Relaxed point defects in C (R-3m)

Each is one defect in a periodic cell, named by the atoms that it adds and removes. Nearby atoms may have rearranged, and its site needn't be the most stable one. Unless it was free, the lattice is the bulk crystal's, which may come from another functional.

S in place of one C atom (C59S, charge -2), loosely relaxed in r2SCAN+rVV10:
60
Lattice="-4.5752 -7.9244 0 -9.1504 0 0 -4.5752 -2.6415 -8.1698" pbc="T T T"
C -8.454 -6.51 -7.253
C -7.767 -5.296 -7.263
C -9.868 -4.031 -7.252
C -9.886 -6.503 -7.234
C -10.581 -5.281 -7.249
C -8.474 -4.046 -7.239
C -8.015 -7.658 -6.466
C -6.555 -5.123 -6.514
C -10.329 -7.603 -6.427
C -11.737 -5.123 -6.439
C -10.575 -3.087 -6.448
C -7.74 -3.137 -6.414
C -9.179 -8.318 -5.902
C -11.748 -3.765 -5.909
C -6.547 -3.807 -5.91
C -6.143 -6.303 -5.846
C -6.877 -7.503 -5.71
C -9.853 -2.192 -5.66
C -11.456 -7.429 -5.634
C -12.103 -6.191 -5.63
C -8.446 -2.21 -5.642
C -9.181 -8.951 -4.679
C -12.209 -3.486 -4.657
C -5.978 -3.416 -4.697
C -6.671 -8.223 -4.392
S -5.405 -6.085 -4.376
C -10.404 -1.65 -4.373
C -7.923 -1.643 -4.358
C -11.671 -8.157 -4.348
C -12.716 -5.969 -4.317
C -7.944 -8.952 -3.813
C -10.413 -8.919 -3.792
C -12.838 -4.521 -3.794
C -5.344 -4.407 -3.787
C -11.675 -2.395 -3.795
C -6.637 -2.365 -3.804
C -6.095 -7.214 -3.451
C -12.208 -7.06 -3.475
C -9.168 -1.664 -3.501
C -9.866 -8.355 -2.511
C -8.466 -8.374 -2.516
C -12.154 -4.335 -2.488
C -6.128 -4.324 -2.515
C -11.47 -3.112 -2.491
C -6.852 -3.122 -2.532
C -9.158 -2.262 -2.277
C -11.739 -6.779 -2.225
C -6.571 -6.815 -2.188
C -6.562 -5.44 -1.752
C -10.574 -7.458 -1.694
C -7.745 -7.46 -1.708
C -11.734 -5.415 -1.712
C -7.986 -2.952 -1.747
C -10.327 -2.941 -1.725
C -9.849 -6.507 -0.907
C -8.46 -6.505 -0.91
C -10.563 -5.251 -0.914
C -7.738 -5.26 -0.94
C -9.872 -4.04 -0.931
C -8.427 -4.048 -0.947

S in place of one C atom (C59S, charge -1, atomic moments summing to 0.5 μB), loosely relaxed in r2SCAN+rVV10:
60
Lattice="-4.5752 -7.9244 0 -9.1504 0 0 -4.5752 -2.6415 -8.1698" pbc="T T T"
C -7.761 -5.302 -7.255
C -9.864 -4.036 -7.253
C -9.886 -6.508 -7.233
C -8.45 -6.518 -7.245
C -10.578 -5.286 -7.25
C -8.471 -4.049 -7.235
C -8.009 -7.652 -6.458
C -6.564 -5.142 -6.493
C -10.334 -7.603 -6.427
C -11.735 -5.12 -6.438
C -10.577 -3.094 -6.449
C -7.748 -3.13 -6.414
C -9.177 -8.32 -5.902
C -11.757 -3.761 -5.912
C -6.556 -3.809 -5.901
C -6.134 -6.313 -5.839
C -6.868 -7.51 -5.704
C -9.864 -2.196 -5.66
C -11.46 -7.433 -5.64
C -12.107 -6.191 -5.639
C -8.453 -2.212 -5.643
C -9.176 -8.9 -4.665
C -12.222 -3.487 -4.659
C -6.033 -3.452 -4.678
C -11.67 -8.164 -4.354
C -6.667 -8.231 -4.384
S -5.391 -6.092 -4.362
C -10.407 -1.655 -4.371
C -7.922 -1.645 -4.362
C -12.729 -5.972 -4.331
C -10.408 -8.921 -3.789
C -7.939 -8.949 -3.805
C -12.855 -4.518 -3.794
C -5.346 -4.416 -3.768
C -11.682 -2.397 -3.8
C -6.641 -2.374 -3.798
C -12.2 -7.064 -3.481
C -9.166 -1.685 -3.505
C -6.08 -7.225 -3.441
C -9.859 -8.366 -2.502
C -8.458 -8.381 -2.505
C -12.163 -4.331 -2.488
C -6.126 -4.333 -2.495
C -11.479 -3.108 -2.491
C -6.845 -3.126 -2.517
C -9.158 -2.266 -2.279
C -11.733 -6.783 -2.241
C -6.566 -6.823 -2.177
C -10.575 -7.47 -1.696
C -7.743 -7.462 -1.701
C -11.732 -5.41 -1.727
C -6.568 -5.448 -1.737
C -10.33 -2.953 -1.732
C -7.985 -2.956 -1.744
C -9.856 -6.515 -0.91
C -8.468 -6.509 -0.905
C -10.571 -5.256 -0.923
C -7.747 -5.264 -0.929
C -9.877 -4.043 -0.934
C -8.431 -4.049 -0.943

Mo in place of one C atom (C59Mo, charge +3, atomic moments summing to 0.8 μB), loosely relaxed in r2SCAN+rVV10:
60
Lattice="-4.5752 -7.9244 0 -9.1504 0 0 -4.5752 -2.6415 -8.1698" pbc="T T T"
C -7.897 -5.238 -7.354
C -8.572 -6.483 -7.273
C -10.674 -5.232 -7.262
C -9.966 -3.964 -7.285
C -8.571 -3.968 -7.313
C -9.993 -6.478 -7.244
C -6.711 -5.088 -6.622
C -8.099 -7.603 -6.474
C -7.81 -3.076 -6.485
C -10.421 -7.599 -6.432
C -11.776 -5.058 -6.387
C -10.639 -3.029 -6.445
C -6.284 -6.215 -5.978
C -6.596 -3.777 -6.013
C -9.24 -8.302 -5.911
C -11.8 -3.708 -5.863
C -6.933 -7.47 -5.759
C -9.897 -2.17 -5.662
C -8.476 -2.174 -5.674
C -11.495 -7.439 -5.601
C -12.049 -6.12 -5.523
Mo -14.056 -6.761 -4.886
C -6.038 -3.564 -4.774
C -9.191 -8.833 -4.653
C -12.218 -3.462 -4.591
C -6.651 -8.221 -4.401
C -10.424 -1.655 -4.363
C -7.917 -1.672 -4.372
C -11.668 -8.162 -4.304
C -12.333 -5.85 -4.152
C -5.314 -4.624 -3.926
C -6.607 -2.449 -3.877
C -10.397 -8.957 -3.78
C -7.947 -8.922 -3.793
C -12.822 -4.527 -3.72
C -11.7 -2.363 -3.741
C -9.152 -1.739 -3.518
C -6.004 -7.245 -3.401
C -12.082 -7.01 -3.396
C -6.093 -4.471 -2.649
C -6.8 -3.229 -2.623
C -9.873 -8.393 -2.47
C -8.465 -8.38 -2.5
C -12.165 -4.304 -2.378
C -11.469 -3.08 -2.417
C -9.106 -2.314 -2.286
C -6.534 -6.883 -2.196
C -11.727 -6.789 -2.069
C -6.502 -5.494 -1.779
C -7.914 -3.037 -1.818
C -7.739 -7.497 -1.702
C -10.272 -2.966 -1.707
C -10.543 -7.475 -1.63
C -11.705 -5.398 -1.607
C -7.665 -5.297 -0.952
C -8.354 -4.086 -0.961
C -8.411 -6.529 -0.888
C -9.798 -4.055 -0.902
C -9.797 -6.518 -0.846
C -10.51 -5.257 -0.841

V in place of one C atom (C59V, charge +1, atomic moments summing to 1.6 μB), relaxed in r2SCAN+rVV10:
60
Lattice="-4.5752 -7.9244 0 -9.1504 0 0 -4.5752 -2.6415 -8.1698" pbc="T T T"
C -9.906 -6.497 -7.267
C -8.444 -6.5 -7.248
C -10.6 -5.275 -7.238
C -7.753 -5.283 -7.225
C -9.88 -4.023 -7.234
C -8.48 -4.032 -7.222
C -7.994 -7.591 -6.45
C -10.358 -7.58 -6.445
C -11.771 -5.13 -6.432
C -6.597 -5.145 -6.401
C -10.594 -3.087 -6.432
C -7.78 -3.108 -6.401
C -9.175 -8.281 -5.933
C -11.789 -3.762 -5.907
C -6.613 -3.795 -5.847
C -11.505 -7.429 -5.682
C -6.844 -7.448 -5.676
C -12.209 -6.201 -5.673
C -6.14 -6.231 -5.659
C -9.894 -2.168 -5.667
C -8.478 -2.18 -5.652
C -9.177 -8.845 -4.698
C -12.254 -3.492 -4.666
C -6.149 -3.54 -4.59
C -11.699 -8.166 -4.397
C -6.647 -8.178 -4.381
C -12.94 -6.025 -4.375
C -5.403 -6.034 -4.369
C -10.42 -1.621 -4.378
C -7.936 -1.631 -4.373
C -10.409 -8.908 -3.858
C -5.382 -4.56 -3.867
C -7.935 -8.934 -3.84
C -12.94 -4.528 -3.84
C -11.706 -2.377 -3.817
C -6.649 -2.366 -3.788
C -12.241 -7.055 -3.537
C -6.081 -7.078 -3.506
C -9.173 -1.704 -3.529
C -9.881 -8.382 -2.563
C -8.471 -8.401 -2.549
C -12.262 -4.316 -2.466
C -11.495 -3.105 -2.518
C -6.734 -2.932 -2.408
C -11.777 -6.792 -2.292
C -9.153 -2.319 -2.323
C -6.541 -6.839 -2.248
V -5.196 -4.112 -1.871
C -10.583 -7.48 -1.782
C -7.767 -7.502 -1.773
C -11.753 -5.434 -1.754
C -10.317 -3.012 -1.805
C -7.95 -2.965 -1.777
C -6.434 -5.556 -1.575
C -9.865 -6.555 -0.983
C -8.469 -6.557 -0.984
C -10.571 -5.3 -0.983
C -9.836 -4.103 -1.007
C -8.397 -4.094 -0.977
C -7.694 -5.332 -0.937

V in place of one C atom (C59V, charge -1, atomic moments summing to 1.6 μB), loosely relaxed in r2SCAN+rVV10:
60
Lattice="-4.5752 -7.9244 0 -9.1504 0 0 -4.5752 -2.6415 -8.1698" pbc="T T T"
C -9.899 -6.5 -7.26
C -8.441 -6.501 -7.236
C -10.596 -5.279 -7.24
C -7.747 -5.284 -7.221
C -9.874 -4.026 -7.236
C -8.476 -4.036 -7.221
C -10.348 -7.584 -6.441
C -7.991 -7.59 -6.442
C -11.768 -5.128 -6.444
C -6.59 -5.137 -6.399
C -10.594 -3.085 -6.444
C -7.77 -3.109 -6.401
C -9.171 -8.287 -5.925
C -11.783 -3.761 -5.923
C -6.604 -3.783 -5.849
C -11.498 -7.425 -5.681
C -6.838 -7.443 -5.67
C -12.209 -6.207 -5.682
C -6.135 -6.226 -5.658
C -9.887 -2.162 -5.673
C -8.48 -2.182 -5.653
C -9.173 -8.879 -4.707
C -12.25 -3.491 -4.676
C -6.122 -3.521 -4.597
C -11.697 -8.163 -4.397
C -6.641 -8.176 -4.373
C -12.948 -6.026 -4.385
C -5.392 -6.025 -4.37
C -10.414 -1.619 -4.375
C -7.937 -1.636 -4.37
C -10.413 -8.917 -3.857
C -5.365 -4.543 -3.873
C -7.933 -8.94 -3.838
C -12.932 -4.524 -3.849
C -11.698 -2.383 -3.821
C -6.644 -2.362 -3.777
C -12.258 -7.061 -3.54
C -6.071 -7.074 -3.496
C -9.17 -1.707 -3.523
C -9.883 -8.373 -2.574
C -8.477 -8.393 -2.556
C -12.291 -4.316 -2.463
C -11.493 -3.119 -2.525
C -6.726 -2.936 -2.387
C -11.787 -6.791 -2.302
C -9.154 -2.331 -2.329
C -6.547 -6.828 -2.244
V -5.214 -4.108 -1.866
C -10.591 -7.478 -1.792
C -7.773 -7.498 -1.773
C -11.775 -5.435 -1.752
C -10.327 -3.022 -1.81
C -7.954 -2.974 -1.774
C -6.439 -5.55 -1.546
C -9.876 -6.552 -0.992
C -8.482 -6.555 -0.985
C -10.588 -5.299 -0.989
C -9.845 -4.107 -1.004
C -8.41 -4.095 -0.965
C -7.703 -5.331 -0.922

V in place of one C atom (C59V, atomic moments summing to 0.9 μB), relaxed in r2SCAN+rVV10:
60
Lattice="-4.5752 -7.9244 0 -9.1504 0 0 -4.5752 -2.6415 -8.1698" pbc="T T T"
C -9.896 -6.492 -7.248
C -8.437 -6.496 -7.231
C -10.595 -5.273 -7.23
C -7.743 -5.279 -7.215
C -9.872 -4.019 -7.227
C -8.473 -4.029 -7.213
C -10.349 -7.573 -6.43
C -7.984 -7.587 -6.44
C -11.764 -5.127 -6.427
C -6.585 -5.14 -6.4
C -10.585 -3.082 -6.427
C -7.773 -3.102 -6.397
C -9.166 -8.285 -5.923
C -11.778 -3.756 -5.899
C -6.596 -3.779 -5.851
C -11.496 -7.425 -5.675
C -6.834 -7.443 -5.67
C -12.202 -6.198 -5.669
C -6.13 -6.224 -5.658
C -9.884 -2.161 -5.662
C -8.474 -2.174 -5.649
C -9.168 -8.853 -4.699
C -12.243 -3.488 -4.659
C -6.138 -3.527 -4.598
C -11.695 -8.162 -4.391
C -6.637 -8.175 -4.374
C -12.944 -6.024 -4.377
C -5.393 -6.03 -4.369
C -10.41 -1.618 -4.368
C -7.932 -1.63 -4.367
C -10.406 -8.909 -3.856
C -5.371 -4.548 -3.873
C -7.928 -8.936 -3.834
C -12.945 -4.52 -3.84
C -11.696 -2.374 -3.809
C -6.643 -2.364 -3.783
C -12.246 -7.054 -3.534
C -6.072 -7.075 -3.499
C -9.164 -1.708 -3.519
C -9.878 -8.375 -2.567
C -8.471 -8.396 -2.55
C -11.491 -3.105 -2.508
C -12.284 -4.307 -2.446
C -6.724 -2.941 -2.399
C -11.779 -6.788 -2.296
C -9.145 -2.322 -2.321
C -6.539 -6.833 -2.247
V -5.213 -4.118 -1.89
C -10.581 -7.476 -1.787
C -7.766 -7.501 -1.77
C -11.761 -5.429 -1.751
C -10.317 -3.015 -1.801
C -7.942 -2.972 -1.772
C -6.43 -5.552 -1.561
C -9.865 -6.552 -0.988
C -8.469 -6.558 -0.982
C -10.576 -5.299 -0.986
C -9.835 -4.105 -1.007
C -8.397 -4.097 -0.971
C -7.691 -5.331 -0.928

V in place of one C atom (C59V, charge -3), loosely relaxed in r2SCAN+rVV10:
60
Lattice="-4.5752 -7.9244 0 -9.1504 0 0 -4.5752 -2.6415 -8.1698" pbc="T T T"
C -9.883 -6.491 -7.278
C -10.58 -5.274 -7.29
C -7.759 -5.264 -7.306
C -9.861 -4.017 -7.284
C -8.473 -4.024 -7.278
C -8.461 -6.48 -7.243
C -6.562 -5.119 -6.557
C -10.339 -7.619 -6.459
C -11.772 -5.108 -6.538
C -10.57 -3.085 -6.474
C -8.002 -7.563 -6.401
C -7.748 -3.112 -6.443
C -11.752 -3.775 -5.97
C -6.547 -3.786 -5.965
C -9.166 -8.269 -5.872
C -6.039 -6.26 -5.916
C -11.47 -7.487 -5.712
C -6.824 -7.421 -5.689
C -12.138 -6.212 -5.7
C -9.866 -2.193 -5.669
C -8.459 -2.213 -5.646
C -9.169 -8.885 -4.658
C -12.217 -3.488 -4.706
C -6.108 -3.517 -4.666
C -11.675 -8.2 -4.385
C -6.625 -8.199 -4.353
V -14.057 -6.181 -4.411
C -10.419 -1.646 -4.378
C -7.934 -1.648 -4.356
C -12.117 -5.897 -4.305
C -12.548 -4.641 -3.857
C -10.409 -8.945 -3.81
C -7.937 -8.939 -3.801
C -5.657 -4.557 -3.814
C -11.705 -2.393 -3.809
C -6.675 -2.409 -3.806
C -12.182 -7.069 -3.515
C -9.186 -1.688 -3.504
C -6.022 -7.232 -3.356
C -9.894 -8.384 -2.506
C -8.493 -8.398 -2.489
C -12.153 -4.374 -2.488
C -6.185 -4.367 -2.504
C -11.506 -3.128 -2.494
C -6.886 -3.129 -2.502
C -9.189 -2.28 -2.282
C -6.589 -6.85 -2.163
C -11.8 -6.832 -2.159
C -10.613 -7.479 -1.691
C -7.793 -7.49 -1.679
C -11.754 -5.466 -1.692
C -6.6 -5.468 -1.712
C -10.356 -2.968 -1.724
C -8.014 -2.97 -1.737
C -9.888 -6.53 -0.88
C -8.499 -6.537 -0.895
C -10.597 -5.288 -0.875
C -7.774 -5.286 -0.919
C -9.9 -4.062 -0.932
C -8.464 -4.071 -0.936

V in place of one C atom (C59V, charge -2, atomic moments summing to 0.7 μB), loosely relaxed in r2SCAN+rVV10:
60
Lattice="-4.5752 -7.9244 0 -9.1504 0 0 -4.5752 -2.6415 -8.1698" pbc="T T T"
C -9.886 -6.494 -7.27
C -10.574 -5.274 -7.307
C -7.766 -5.266 -7.307
C -9.863 -4.012 -7.301
C -8.474 -4.019 -7.293
C -8.451 -6.487 -7.246
C -6.568 -5.118 -6.558
C -10.334 -7.619 -6.464
C -11.747 -5.112 -6.518
C -10.571 -3.077 -6.488
C -7.748 -3.106 -6.459
C -7.998 -7.565 -6.402
C -11.747 -3.768 -5.974
C -6.547 -3.78 -5.977
C -9.162 -8.279 -5.879
C -6.055 -6.25 -5.913
C -11.464 -7.488 -5.708
C -6.826 -7.42 -5.684
C -12.106 -6.209 -5.7
C -9.865 -2.19 -5.676
C -8.458 -2.212 -5.655
C -9.167 -8.876 -4.658
C -12.189 -3.498 -4.698
C -6.132 -3.529 -4.668
C -11.676 -8.2 -4.383
V -14.072 -6.198 -4.403
C -10.419 -1.647 -4.38
C -7.935 -1.65 -4.36
C -6.624 -8.199 -4.35
C -12.149 -5.9 -4.307
C -12.522 -4.631 -3.853
C -10.409 -8.945 -3.811
C -7.936 -8.933 -3.798
C -5.688 -4.575 -3.827
C -11.703 -2.391 -3.807
C -6.678 -2.415 -3.807
C -12.182 -7.07 -3.51
C -9.184 -1.692 -3.506
C -6.02 -7.243 -3.339
C -9.896 -8.383 -2.504
C -8.494 -8.395 -2.488
C -12.154 -4.364 -2.482
C -6.198 -4.376 -2.508
C -11.507 -3.115 -2.485
C -6.886 -3.131 -2.5
C -9.19 -2.276 -2.28
C -11.794 -6.826 -2.163
C -6.584 -6.858 -2.147
C -10.613 -7.48 -1.685
C -7.793 -7.49 -1.676
C -11.758 -5.463 -1.693
C -6.6 -5.47 -1.706
C -10.36 -2.957 -1.719
C -8.014 -2.971 -1.735
C -9.889 -6.533 -0.875
C -8.502 -6.537 -0.888
C -10.596 -5.283 -0.879
C -7.775 -5.289 -0.912
C -9.902 -4.062 -0.933
C -8.462 -4.071 -0.933

V in place of one C atom (C59V, charge +2, atomic moments summing to 0.6 μB), relaxed in r2SCAN+rVV10:
60
Lattice="-4.5752 -7.9244 0 -9.1504 0 0 -4.5752 -2.6415 -8.1698" pbc="T T T"
C -10.57 -5.291 -7.254
C -7.737 -5.282 -7.256
C -9.876 -6.508 -7.24
C -8.435 -6.504 -7.216
C -9.853 -4.037 -7.246
C -8.451 -4.041 -7.211
C -6.511 -5.161 -6.544
C -11.738 -5.141 -6.45
C -10.567 -3.105 -6.45
C -10.343 -7.589 -6.428
C -7.993 -7.584 -6.387
C -7.738 -3.138 -6.379
C -5.977 -6.346 -6.005
C -9.175 -8.273 -5.88
C -11.757 -3.78 -5.923
C -6.505 -3.801 -5.889
C -6.789 -7.485 -5.699
C -11.494 -7.446 -5.673
C -12.16 -6.203 -5.663
C -9.87 -2.205 -5.668
C -8.456 -2.216 -5.627
C -9.182 -8.846 -4.651
C -12.218 -3.514 -4.684
C -6.042 -3.426 -4.624
C -6.61 -8.261 -4.362
C -11.699 -8.153 -4.372
C -12.795 -5.997 -4.363
C -10.424 -1.682 -4.385
V -5.785 -5.857 -4.271
C -7.954 -1.637 -4.346
C -10.426 -8.913 -3.802
C -7.933 -8.944 -3.809
C -12.888 -4.551 -3.823
C -11.711 -2.408 -3.811
C -6.701 -2.353 -3.789
C -5.205 -4.143 -3.651
C -12.219 -7.032 -3.523
C -9.2 -1.721 -3.512
C -5.957 -7.377 -3.316
C -9.882 -8.369 -2.517
C -8.467 -8.368 -2.519
C -12.17 -4.363 -2.516
C -11.516 -3.126 -2.508
C -6.893 -3.078 -2.496
C -6.065 -4.242 -2.442
C -9.214 -2.266 -2.266
C -11.783 -6.79 -2.24
C -6.56 -6.833 -2.208
C -8.036 -2.963 -1.759
C -10.584 -7.452 -1.738
C -7.792 -7.44 -1.733
C -11.763 -5.43 -1.735
C -6.539 -5.402 -1.742
C -10.377 -2.963 -1.73
C -7.753 -5.252 -0.971
C -8.466 -4.055 -0.95
C -9.882 -6.51 -0.918
C -8.488 -6.494 -0.949
C -10.606 -5.268 -0.913
C -9.912 -4.054 -0.927

Te in place of one C atom (C59Te, charge +2), loosely relaxed in r2SCAN+rVV10:
60
Lattice="-4.5752 -7.9244 0 -9.1504 0 0 -4.5752 -2.6415 -8.1698" pbc="T T T"
C -10.563 -5.302 -7.253
C -9.831 -4.039 -7.252
C -9.835 -6.499 -7.179
C -8.397 -6.515 -7.182
C -7.698 -5.309 -7.186
C -8.431 -4.071 -7.187
C -11.837 -5.286 -6.621
Te -12.573 -3.302 -6.617
C -10.485 -2.939 -6.626
C -10.304 -7.587 -6.387
C -7.941 -7.601 -6.386
C -6.531 -5.164 -6.389
C -7.727 -3.129 -6.382
C -9.128 -8.297 -5.865
C -6.532 -3.796 -5.856
C -12.198 -6.246 -5.694
C -9.838 -2.158 -5.686
C -11.45 -7.452 -5.636
C -6.8 -7.458 -5.621
C -6.101 -6.229 -5.61
C -8.426 -2.215 -5.615
C -9.133 -8.839 -4.628
C -6.047 -3.513 -4.621
C -12.37 -3.432 -4.562
C -12.922 -6.038 -4.377
C -10.389 -1.634 -4.371
C -11.656 -8.178 -4.349
C -6.602 -8.189 -4.329
C -5.367 -6.041 -4.326
C -7.896 -1.663 -4.339
C -10.372 -8.926 -3.784
C -7.895 -8.9 -3.774
C -5.392 -4.57 -3.76
C -12.908 -4.55 -3.78
C -11.675 -2.404 -3.782
C -6.602 -2.4 -3.778
C -12.214 -7.063 -3.519
C -6.043 -7.08 -3.469
C -9.143 -1.731 -3.505
C -9.84 -8.393 -2.497
C -8.426 -8.397 -2.484
C -12.149 -4.371 -2.506
C -6.104 -4.365 -2.486
C -11.454 -3.135 -2.497
C -6.804 -3.132 -2.491
C -11.741 -6.796 -2.274
C -9.138 -2.281 -2.271
C -6.526 -6.805 -2.229
C -10.551 -7.474 -1.742
C -7.722 -7.475 -1.713
C -11.725 -5.434 -1.73
C -6.541 -5.438 -1.705
C -10.311 -2.988 -1.744
C -7.957 -2.982 -1.747
C -9.837 -6.538 -0.926
C -8.437 -6.541 -0.911
C -10.558 -5.289 -0.93
C -7.709 -5.287 -0.916
C -9.853 -4.075 -0.938
C -8.416 -4.074 -0.94

Te in place of one C atom (C59Te), loosely relaxed in r2SCAN+rVV10:
60
Lattice="-4.5752 -7.9244 0 -9.1504 0 0 -4.5752 -2.6415 -8.1698" pbc="T T T"
C -9.812 -4.067 -7.256
C -9.814 -6.529 -7.172
C -8.379 -6.546 -7.166
C -10.542 -5.334 -7.249
C -7.683 -5.338 -7.168
C -8.413 -4.104 -7.177
C -11.816 -5.306 -6.616
Te -12.55 -3.327 -6.614
C -10.47 -2.969 -6.634
C -10.274 -7.619 -6.373
C -7.935 -7.636 -6.369
C -6.519 -5.178 -6.368
C -7.703 -3.161 -6.376
C -9.106 -8.342 -5.864
C -6.492 -3.813 -5.863
C -12.181 -6.273 -5.697
C -9.82 -2.174 -5.707
C -11.431 -7.473 -5.634
C -6.787 -7.468 -5.605
C -6.098 -6.254 -5.596
C -8.405 -2.236 -5.633
C -9.106 -8.948 -4.629
C -5.981 -3.514 -4.629
C -12.692 -3.245 -4.568
C -11.643 -8.196 -4.35
C -12.913 -6.052 -4.394
C -10.378 -1.648 -4.395
C -6.583 -8.196 -4.315
C -5.365 -6.067 -4.312
C -7.884 -1.683 -4.349
C -10.363 -8.955 -3.782
C -12.967 -4.529 -3.801
C -11.721 -2.364 -3.797
C -6.59 -2.415 -3.782
C -7.86 -8.911 -3.744
C -5.382 -4.604 -3.746
C -12.21 -7.074 -3.531
C -9.139 -1.748 -3.53
C -6.021 -7.103 -3.445
C -12.161 -4.367 -2.567
C -11.464 -3.145 -2.559
C -9.836 -8.385 -2.506
C -8.425 -8.382 -2.479
C -6.122 -4.379 -2.485
C -6.816 -3.154 -2.505
C -11.752 -6.801 -2.291
C -9.147 -2.291 -2.292
C -6.522 -6.813 -2.22
C -10.552 -7.471 -1.753
C -11.732 -5.43 -1.783
C -10.326 -2.989 -1.78
C -7.969 -2.99 -1.754
C -7.729 -7.474 -1.701
C -6.555 -5.437 -1.705
C -10.575 -5.279 -0.972
C -9.876 -4.067 -0.971
C -9.851 -6.531 -0.947
C -8.449 -6.536 -0.915
C -7.727 -5.28 -0.918
C -8.43 -4.068 -0.946

Te in place of one C atom (C59Te, charge +1, atomic moments summing to 0.6 μB), loosely relaxed in r2SCAN+rVV10:
60
Lattice="-4.5752 -7.9244 0 -9.1504 0 0 -4.5752 -2.6415 -8.1698" pbc="T T T"
C -10.554 -5.318 -7.26
C -9.824 -4.049 -7.26
C -9.828 -6.513 -7.183
C -8.388 -6.529 -7.18
C -7.693 -5.322 -7.18
C -8.425 -4.083 -7.184
C -11.825 -5.3 -6.621
Te -12.557 -3.311 -6.627
C -10.474 -2.948 -6.635
C -10.296 -7.594 -6.385
C -7.933 -7.611 -6.382
C -6.53 -5.174 -6.379
C -7.723 -3.139 -6.383
C -9.121 -8.299 -5.853
C -6.524 -3.801 -5.854
C -12.189 -6.252 -5.689
C -9.833 -2.161 -5.696
C -11.438 -7.452 -5.627
C -6.794 -7.459 -5.612
C -6.098 -6.236 -5.605
C -8.42 -2.224 -5.622
C -9.128 -8.841 -4.615
C -6.054 -3.523 -4.618
C -12.414 -3.4 -4.573
C -12.917 -6.036 -4.377
C -10.387 -1.636 -4.38
C -11.655 -8.18 -4.344
C -6.594 -8.189 -4.322
C -5.365 -6.046 -4.318
C -7.895 -1.666 -4.342
C -10.372 -8.928 -3.776
C -7.885 -8.911 -3.756
C -5.381 -4.569 -3.757
C -12.927 -4.543 -3.783
C -11.691 -2.377 -3.781
C -6.604 -2.402 -3.778
C -12.21 -7.06 -3.516
C -6.032 -7.086 -3.456
C -9.145 -1.736 -3.514
C -9.842 -8.383 -2.489
C -8.429 -8.388 -2.472
C -12.161 -4.36 -2.518
C -6.111 -4.359 -2.482
C -11.465 -3.132 -2.51
C -6.811 -3.135 -2.492
C -11.746 -6.791 -2.278
C -9.145 -2.284 -2.279
C -6.524 -6.801 -2.23
C -10.552 -7.466 -1.735
C -7.726 -7.47 -1.708
C -11.729 -5.424 -1.747
C -6.548 -5.426 -1.713
C -10.322 -2.98 -1.747
C -7.963 -2.978 -1.741
C -9.843 -6.527 -0.933
C -8.441 -6.531 -0.915
C -10.566 -5.275 -0.943
C -7.718 -5.274 -0.92
C -9.867 -4.062 -0.945
C -8.42 -4.063 -0.939

Te in place of one C atom (C59Te, charge -2), loosely relaxed in r2SCAN+rVV10:
60
Lattice="-4.5752 -7.9244 0 -9.1504 0 0 -4.5752 -2.6415 -8.1698" pbc="T T T"
C -8.432 -6.498 -7.26
C -7.734 -5.263 -7.33
C -9.862 -6.498 -7.243
C -10.572 -5.288 -7.246
C -9.854 -4.033 -7.233
C -8.459 -4.032 -7.242
C -6.48 -5.106 -6.655
C -7.966 -7.638 -6.484
C -11.748 -5.131 -6.468
C -10.311 -7.595 -6.427
C -10.57 -3.109 -6.431
C -7.714 -3.114 -6.422
C -5.998 -6.281 -5.968
C -6.469 -3.734 -5.991
C -9.138 -8.293 -5.898
C -11.751 -3.79 -5.909
C -6.766 -7.483 -5.773
C -11.459 -7.45 -5.676
C -12.133 -6.204 -5.646
C -9.848 -2.212 -5.645
C -8.443 -2.214 -5.629
C -9.159 -8.912 -4.675
C -12.273 -3.51 -4.686
C -5.935 -3.331 -4.7
C -6.604 -8.231 -4.355
C -11.668 -8.143 -4.372
C -10.406 -1.67 -4.366
C -12.614 -5.982 -4.332
C -7.92 -1.625 -4.35
Te -6.79 -5.609 -4.243
C -7.928 -8.962 -3.8
C -10.403 -8.885 -3.795
C -12.933 -4.601 -3.828
C -11.704 -2.415 -3.811
C -6.636 -2.331 -3.786
C -5.283 -4.31 -3.712
C -12.217 -7.031 -3.515
C -9.167 -1.695 -3.499
C -6.025 -7.255 -3.351
C -8.454 -8.385 -2.487
C -9.855 -8.339 -2.515
C -12.195 -4.382 -2.516
C -11.499 -3.165 -2.528
C -6.836 -3.088 -2.476
C -6.032 -4.253 -2.377
C -9.185 -2.291 -2.287
C -11.802 -6.821 -2.191
C -6.505 -6.909 -2.073
C -10.357 -2.986 -1.753
C -8.01 -2.985 -1.759
C -10.593 -7.455 -1.716
C -11.757 -5.453 -1.734
C -7.733 -7.518 -1.613
C -6.511 -5.438 -1.639
C -9.893 -4.067 -0.955
C -9.864 -6.515 -0.913
C -8.467 -6.533 -0.883
C -10.585 -5.278 -0.929
C -7.738 -5.279 -0.918
C -8.448 -4.068 -0.948
